Relaxed structures from a DFT study of a Ga dangling bond (backed by three N) near the interface of Al2O3 on Al0.25Ga0.75N(0001)

They can include metastable forms and reference structures, such as a clean host or a free molecule. Learned potentials proposed many of the starting structures, and made any amorphous part.

A reaction's end (Al71ClGa56H4N75O79, net moment 1 μB), relaxed in HSE06:
286
Lattice="11.4785 0 0 -0.4415 11.47 0 -0.3357 -0.4538 23.5157" pbc="T T T"
N 3.492 0.889 0.019
N 5.575 3.183 0.047
N 2.527 4.002 0.121
N 10.947 4.798 0.12
N 7.84 5.498 0.071
N 0.799 10.093 0.065
N 0.354 1.685 0.202
N 8.721 2.402 0.154
N 4.709 6.293 0.205
N 6.919 8.597 0.188
N 6.533 0.166 0.322
N 1.732 7.083 0.281
N 10.038 7.847 0.325
N 3.946 9.331 0.257
N 9.113 10.925 0.326
Al 5.172 1.462 0.729
Ga 2.181 2.182 0.72
Ga 7.345 3.721 0.685
Ga 10.472 3.008 0.75
Ga 4.317 4.467 0.765
Ga 1.218 5.256 0.804
Ga 9.567 6.003 0.807
Ga 6.535 6.767 0.778
Al 3.483 7.575 0.845
Ga 0.352 8.353 0.849
Ga 2.564 10.626 0.755
Ga 10.954 11.342 0.805
Al 8.28 0.721 0.879
Ga 8.665 9.097 0.895
Al 5.663 9.838 0.862
N 5.162 1.395 2.674
N 2.144 2.171 2.696
N 10.506 2.97 2.705
N 7.39 3.726 2.687
N 4.306 4.491 2.726
N 6.514 6.796 2.733
N 3.389 7.559 2.732
N 5.652 9.89 2.747
N 2.542 10.668 2.715
N 10.94 11.371 2.749
N 8.233 0.683 2.759
N 1.23 5.301 2.757
N 9.603 6.012 2.762
N 0.385 8.306 2.79
N 8.718 9.09 2.813
Al 6.493 0.183 3.332
Al 3.431 0.931 3.327
Ga 0.357 1.699 3.347
Ga 8.726 2.476 3.348
Ga 5.63 3.196 3.313
Ga 2.541 3.976 3.34
Ga 4.744 6.283 3.348
Ga 3.857 9.365 3.338
Ga 10.941 4.746 3.377
Ga 7.823 5.502 3.354
Al 1.673 7.043 3.37
Ga 10.062 7.804 3.375
Ga 6.945 8.575 3.395
Ga 0.801 10.114 3.388
Ga 9.155 10.889 3.386
N 6.509 0.176 5.236
N 3.389 0.894 5.244
N 0.302 1.723 5.306
N 8.772 2.474 5.311
N 5.636 3.216 5.273
N 2.534 3.975 5.294
N 10.917 4.703 5.338
N 7.802 5.54 5.31
N 4.785 6.311 5.307
N 1.653 7.031 5.27
N 10.028 7.831 5.325
N 6.978 8.554 5.345
N 3.825 9.382 5.288
N 0.816 10.122 5.333
N 9.163 10.835 5.342
Ga 11.386 -0.082 5.943
Ga 8.275 0.678 5.911
Ga 5.158 1.432 5.878
Ga 2.086 2.192 5.937
Al 10.494 2.956 5.941
Ga 7.405 3.731 5.913
Ga 4.309 4.505 5.886
Ga 1.212 5.25 5.946
Ga 9.595 6.021 5.917
Al 6.52 6.8 5.905
Ga 3.417 7.577 5.906
Ga 0.338 8.324 5.929
Al 8.724 9.074 5.912
Ga 5.618 9.856 5.891
Al 2.54 10.629 5.913
N 5.134 1.453 7.825
N 4.261 4.492 7.829
N 6.523 6.799 7.795
N 8.74 9.078 7.804
N 5.566 9.856 7.834
N 2.554 10.605 7.814
N -0.058 -0.05 7.898
N 8.27 0.697 7.88
N 2.047 2.228 7.915
N 10.485 2.901 7.856
N 7.43 3.694 7.873
N 1.239 5.221 7.924
N 9.608 6.003 7.861
N 3.418 7.613 7.858
N 0.337 8.314 7.879
Ga 6.455 0.178 8.435
Al 8.741 2.445 8.446
Ga 5.615 3.232 8.433
Ga 4.745 6.295 8.409
Ga 6.948 8.613 8.428
Ga 9.202 10.859 8.438
Ga 3.379 0.918 8.499
Al 0.322 1.688 8.533
Al 2.562 3.968 8.476
Ga 10.898 4.714 8.507
Ga 7.832 5.519 8.469
Ga 1.665 7.05 8.502
Ga 10.05 7.784 8.498
Al 3.837 9.368 8.455
Ga 0.799 10.093 8.533
N 4.756 6.275 10.33
N 3.825 9.402 10.346
N 6.402 0.195 10.38
N 8.765 2.437 10.361
N 5.599 3.265 10.373
N 2.645 3.98 10.389
N 7.802 5.526 10.423
N 10.052 7.751 10.443
N 6.923 8.698 10.364
N 9.218 10.853 10.376
N 3.352 0.888 10.472
N 0.301 1.691 10.481
N 10.858 4.689 10.481
N 1.674 7.025 10.473
N 0.827 10.051 10.498
Ga 8.245 0.629 10.82
Ga 7.394 3.708 10.929
Ga 1.222 5.198 10.892
Ga 5.104 1.51 11.012
Al 4.378 4.559 10.985
Ga 6.488 6.865 10.953
Ga 3.476 7.59 10.97
Ga 8.736 9.098 10.996
Al 5.563 9.901 10.98
Ga 2.078 2.23 11.063
Al 10.456 2.922 11.061
Ga 0.326 8.258 11.147
Al 2.535 10.596 11.111
Ga -0.085 -0.171 11.192
Ga 9.529 6.012 11.182
H 10.215 0.693 12.591
O 4.754 4.748 12.749
O 1.169 4.993 12.725
O 6.573 7.361 12.715
O 5.188 9.859 12.699
O 4.74 2.011 12.84
O 7.361 3.332 12.755
O 3.839 7.439 12.775
O 9.109 8.9 12.805
Cl 7.972 -0.059 12.886
O 10.405 3.035 12.886
O 2.562 10.801 12.907
O 1.881 2.431 12.99
O 8.987 6.117 13.02
O 0.252 7.865 13.047
O -0.209 10.663 12.995
Al 8.129 7.65 13.547
Al 5.7 3.369 13.624
Al 0.531 3.57 13.676
Al 5.271 8.289 13.689
Al 8.781 2.916 13.812
Al 3.995 6.011 13.809
Al 0.862 6.377 13.79
Al 4.128 10.752 13.858
Al 3.331 2.149 13.983
Al 10.574 9.162 13.963
Al 1.14 11.134 14.2
O -0.349 5.394 14.618
O 2.419 6.151 14.673
O 6.963 8.576 14.742
O 5.552 0.408 14.836
O 8.788 1.452 14.838
O 4.153 3.522 14.844
Al 9.352 5.764 14.812
O 5.101 6.786 14.909
O 4.226 9.312 14.884
O 3.122 0.666 14.988
O 9.61 7.634 15.004
O 0.464 0.804 15.078
O 6.703 2.945 15.084
O 9.04 4.037 15.081
O 0.757 9.637 15.146
O 9.491 10.212 15.116
Al 10.2 0.456 15.337
Al 7.069 1.111 15.439
O 0.841 3.356 15.409
O 7.526 5.891 15.549
Al 8.013 9.559 15.822
Al 6.505 7.265 16.005
Al 7.514 4.172 16.194
Al -0.121 4.752 16.339
Al 4.54 0.754 16.366
Al 2.363 6.34 16.442
O 7.287 11.027 16.399
Al 0.585 1.932 16.584
Al 4.369 3.855 16.59
Al 4.023 9.034 16.574
O 9.754 5.726 16.843
O 2.516 8.093 16.754
Al 0.993 9.107 16.794
O 10.404 1.212 16.893
O 0.756 6.124 16.913
Al 9.635 7.502 16.937
O 6.171 1.35 17.04
O 7.982 8.207 16.98
O 3.827 2.262 17.134
O 5.942 4.421 17.238
O 5.308 7.951 17.226
O 3.288 5.107 17.299
O 10.811 8.79 17.326
O 3.962 10.667 17.313
O -0.201 3.414 17.558
O 8.513 3.711 17.668
Al 7.181 0.295 17.928
O 1.547 1.342 18.032
Al 9.631 2.386 17.959
O 1.575 9.811 18.375
Al 9.086 5.253 18.567
O 8.495 1.118 18.655
Al 3.254 2.233 18.81
O 9.724 7.138 18.889
Al 5.072 7.59 18.95
Al 10.287 9.219 19.004
Al 1.535 -0.083 19.125
Al 5.89 4.551 19.057
O 5.916 10.714 19.087
O 2.105 3.6 19.225
O 8.692 10.034 19.224
Al 4.099 10.577 19.225
O -0.618 10.929 19.222
Al 0.278 3.377 19.347
Al 2.934 5.222 19.251
O 4.654 5.928 19.311
O 3.751 8.74 19.272
O 1.696 6.569 19.374
O 3.414 0.529 19.489
O 10.557 2.081 19.505
O 4.78 3.204 19.532
O 10.647 4.856 19.501
Al 1.955 8.371 19.536
Al 9.856 0.405 19.567
O 7.53 5.123 19.578
Al -0.176 6.582 19.698
Al 7.117 9.611 19.725
O 6.497 8.022 19.81
O 0.132 8.433 19.969
O 1.599 -0.345 21.033
O 6.708 2.011 21.226
O 0.546 3.542 21.227
O 3.047 5.041 21.18
O 3.997 10.533 21.202
O 9.285 0.533 21.293
O 3.405 2.208 21.437
Al 5.218 2.861 21.414
O 5.79 4.682 21.425
O 2.056 8.592 21.354
O 8.93 3.772 21.481
Al 7.585 5.046 21.516
O 10.814 6.291 21.463
O 7.234 9.677 21.498
Al 3.194 0.379 21.552
O 8.012 6.843 21.61
O 4.824 7.561 21.602
O 10.019 9.198 21.621
Al 0.48 9.52 21.631
Al 10.587 4.471 21.718
Al 8.326 2.042 21.771
Al 2.239 3.56 21.752
Al 6.623 7.996 21.756
Al 4.468 5.816 21.853
Al 3.675 8.926 21.907
Al 9.623 7.461 22.013
Al 8.745 10.399 22.021
H 0.01 1.21 22.698
H 6.223 -0.308 22.813
H 1.366 6.651 22.778

A reaction's end (Al71ClGa56H3N75O79), relaxed in HSE06:
285
Lattice="11.4785 0 0 -0.4415 11.47 0 -0.3357 -0.4538 23.5157" pbc="T T T"
N 3.494 0.89 0.02
N 5.577 3.183 0.049
N 2.53 4.003 0.122
N 10.949 4.798 0.12
N 7.842 5.498 0.072
N 0.802 10.094 0.066
N 0.357 1.686 0.203
N 8.724 2.402 0.154
N 4.711 6.294 0.206
N 6.921 8.597 0.188
N 6.535 0.167 0.322
N 1.734 7.083 0.282
N 10.04 7.847 0.326
N 3.948 9.331 0.258
N 9.115 10.925 0.327
Al 5.174 1.463 0.729
Ga 2.183 2.183 0.721
Ga 7.348 3.721 0.686
Ga 10.475 3.009 0.751
Ga 4.32 4.468 0.766
Ga 1.221 5.256 0.805
Ga 9.569 6.003 0.807
Ga 6.538 6.767 0.778
Al 3.486 7.575 0.846
Ga 0.355 8.354 0.849
Ga 2.566 10.627 0.755
Ga 10.956 11.343 0.805
Al 8.283 0.722 0.879
Ga 8.667 9.097 0.895
Al 5.665 9.839 0.862
N 5.166 1.395 2.675
N 2.148 2.171 2.698
N 10.51 2.97 2.706
N 7.394 3.726 2.689
N 4.309 4.492 2.727
N 6.517 6.797 2.735
N 3.393 7.559 2.733
N 5.655 9.891 2.748
N 2.546 10.669 2.716
N 10.944 11.372 2.75
N 8.237 0.683 2.76
N 1.234 5.301 2.759
N 9.606 6.013 2.763
N 0.389 8.306 2.791
N 8.721 9.09 2.814
Al 6.497 0.183 3.333
Al 3.435 0.931 3.329
Ga 0.36 1.699 3.348
Ga 8.73 2.476 3.35
Ga 5.634 3.196 3.314
Ga 2.544 3.976 3.342
Ga 4.747 6.283 3.349
Ga 3.86 9.365 3.338
Ga 10.944 4.746 3.378
Ga 7.826 5.502 3.354
Al 1.676 7.043 3.371
Ga 10.065 7.804 3.376
Ga 6.948 8.576 3.396
Ga 0.805 10.114 3.389
Ga 9.159 10.889 3.387
N 6.514 0.176 5.237
N 3.393 0.895 5.246
N 0.307 1.722 5.308
N 8.777 2.474 5.314
N 5.64 3.216 5.274
N 2.538 3.974 5.297
N 10.921 4.702 5.34
N 7.806 5.54 5.311
N 4.789 6.311 5.308
N 1.658 7.03 5.271
N 10.031 7.831 5.328
N 6.983 8.555 5.346
N 3.83 9.382 5.289
N 0.82 10.122 5.335
N 9.168 10.835 5.343
Ga 11.391 -0.083 5.946
Ga 8.28 0.677 5.913
Ga 5.162 1.432 5.879
Ga 2.09 2.191 5.94
Al 10.499 2.955 5.943
Ga 7.409 3.731 5.913
Ga 4.313 4.505 5.887
Ga 1.216 5.249 5.947
Ga 9.599 6.021 5.918
Al 6.525 6.801 5.906
Ga 3.421 7.577 5.908
Ga 0.342 8.323 5.93
Al 8.729 9.076 5.915
Ga 5.623 9.857 5.891
Al 2.545 10.628 5.913
N 5.139 1.453 7.826
N 4.264 4.492 7.831
N 6.529 6.801 7.797
N 8.747 9.082 7.809
N 5.572 9.857 7.835
N 2.562 10.603 7.814
N -0.05 -0.052 7.901
N 8.276 0.697 7.884
N 2.049 2.226 7.921
N 10.491 2.9 7.86
N 7.433 3.696 7.872
N 1.243 5.219 7.926
N 9.612 6.003 7.862
N 3.423 7.612 7.86
N 0.343 8.31 7.879
Ga 6.46 0.178 8.436
Al 8.745 2.448 8.445
Ga 5.62 3.232 8.434
Ga 4.751 6.295 8.411
Ga 6.954 8.615 8.431
Ga 9.21 10.862 8.448
Ga 3.384 0.917 8.501
Al 0.325 1.685 8.54
Al 2.566 3.966 8.479
Ga 10.901 4.714 8.508
Ga 7.836 5.52 8.47
Ga 1.671 7.046 8.503
Ga 10.055 7.784 8.499
Al 3.845 9.367 8.456
Ga 0.808 10.088 8.53
N 4.763 6.275 10.331
N 3.836 9.402 10.347
N 6.409 0.197 10.381
N 8.768 2.443 10.357
N 5.603 3.266 10.374
N 2.648 3.975 10.393
N 7.805 5.529 10.423
N 10.056 7.753 10.444
N 6.932 8.704 10.366
N 9.235 10.866 10.39
N 3.357 0.886 10.472
N 0.297 1.678 10.497
N 10.861 4.688 10.483
N 1.682 7.018 10.475
N 0.844 10.037 10.495
Ga 8.25 0.637 10.819
Ga 7.398 3.711 10.931
Ga 1.225 5.193 10.895
Ga 5.109 1.51 11.013
Al 4.382 4.559 10.986
Ga 6.494 6.869 10.957
Ga 3.483 7.59 10.969
Ga 8.744 9.106 10.998
Al 5.572 9.905 10.985
Ga 2.081 2.224 11.067
Al 10.456 2.923 11.06
Ga 0.333 8.249 11.145
Al 2.546 10.592 11.11
Ga -0.058 -0.19 11.181
Ga 9.53 6.015 11.182
O 1.152 4.982 12.726
O 6.581 7.371 12.716
O 5.203 9.877 12.704
O 4.744 2.014 12.839
O 7.364 3.336 12.757
O 4.755 4.753 12.75
O 3.849 7.449 12.772
O 9.113 8.912 12.806
Cl 8.037 0.003 12.889
O 10.405 2.977 12.886
O 2.559 10.801 12.903
O 1.884 2.422 12.993
O 8.99 6.123 13.015
O 0.254 7.874 13.045
O -0.246 10.729 12.987
Al 5.703 3.373 13.625
Al 8.138 7.659 13.552
Al 0.525 3.549 13.674
Al 5.279 8.3 13.69
Al 8.779 2.898 13.816
Al 3.998 6.021 13.805
Al 0.854 6.375 13.786
Al 4.128 10.761 13.86
Al 3.337 2.151 13.984
Al 10.576 9.194 13.953
Al 1.129 11.154 14.184
O -0.356 5.399 14.618
O 2.417 6.155 14.662
O 6.963 8.582 14.744
O 5.554 0.414 14.84
O 4.156 3.524 14.843
Al 9.347 5.765 14.808
O 8.793 1.462 14.883
O 5.102 6.792 14.909
O 4.227 9.319 14.882
O 3.125 0.665 14.982
O 9.597 7.635 15.002
O 0.465 0.815 15.087
O 6.703 2.945 15.083
O 9.038 4.038 15.07
O 0.742 9.651 15.127
O 9.489 10.217 15.122
Al 10.204 0.457 15.354
Al 7.069 1.113 15.449
O 0.838 3.36 15.409
O 7.523 5.89 15.549
Al 8.011 9.561 15.827
Al 6.506 7.268 16.005
Al 7.515 4.171 16.19
Al -0.124 4.755 16.336
Al 4.542 0.757 16.369
Al 2.362 6.345 16.432
O 7.281 11.024 16.408
Al 0.588 1.938 16.591
Al 4.368 3.859 16.589
Al 4.023 9.038 16.571
O 2.51 8.101 16.738
O 9.752 5.726 16.843
Al 0.988 9.116 16.779
O 10.416 1.202 16.915
O 0.756 6.127 16.907
Al 9.633 7.503 16.933
O 6.17 1.353 17.048
O 7.979 8.206 16.983
O 3.825 2.266 17.132
O 5.942 4.421 17.237
O 5.305 7.953 17.225
O 3.287 5.114 17.293
O 10.81 8.792 17.318
O 3.963 10.669 17.313
O -0.201 3.417 17.558
O 8.514 3.711 17.665
Al 7.18 0.297 17.934
O 1.551 1.349 18.039
Al 9.632 2.386 17.961
O 1.572 9.814 18.366
Al 9.086 5.253 18.565
O 8.494 1.121 18.66
Al 3.253 2.234 18.809
O 9.726 7.142 18.886
Al 5.071 7.591 18.948
Al 10.288 9.22 18.998
Al 1.537 -0.083 19.125
Al 5.891 4.552 19.055
O 5.916 10.714 19.091
O 2.106 3.606 19.222
Al 2.934 5.227 19.248
O 8.694 10.035 19.222
Al 4.1 10.578 19.225
O -0.616 10.93 19.223
Al 0.279 3.381 19.348
O 4.654 5.929 19.309
O 3.748 8.742 19.268
O 1.696 6.573 19.369
O 3.417 0.529 19.49
O 10.557 2.086 19.509
O 4.782 3.204 19.531
O 10.647 4.859 19.5
Al 1.953 8.374 19.531
Al 9.858 0.407 19.566
O 7.531 5.122 19.577
Al -0.176 6.585 19.697
Al 7.119 9.61 19.724
O 6.496 8.022 19.81
O 0.132 8.437 19.966
O 1.601 -0.345 21.033
O 6.711 2.013 21.227
O 0.548 3.545 21.227
O 3.048 5.044 21.179
O 3.998 10.532 21.202
O 9.288 0.533 21.294
O 3.406 2.209 21.437
Al 5.22 2.863 21.413
O 5.791 4.684 21.425
O 2.056 8.593 21.351
O 8.932 3.774 21.482
Al 7.587 5.047 21.516
O 10.815 6.293 21.463
O 7.238 9.676 21.497
Al 3.197 0.38 21.552
O 8.013 6.844 21.61
O 4.825 7.561 21.602
O 10.022 9.198 21.623
Al 0.481 9.52 21.631
Al 10.589 4.473 21.718
Al 8.329 2.043 21.771
Al 2.241 3.563 21.752
Al 6.624 7.996 21.756
Al 4.469 5.817 21.854
Al 3.675 8.925 21.907
Al 9.624 7.462 22.014
Al 8.748 10.399 22.021
H 0.013 1.21 22.699
H 6.226 -0.308 22.814
H 1.368 6.652 22.779
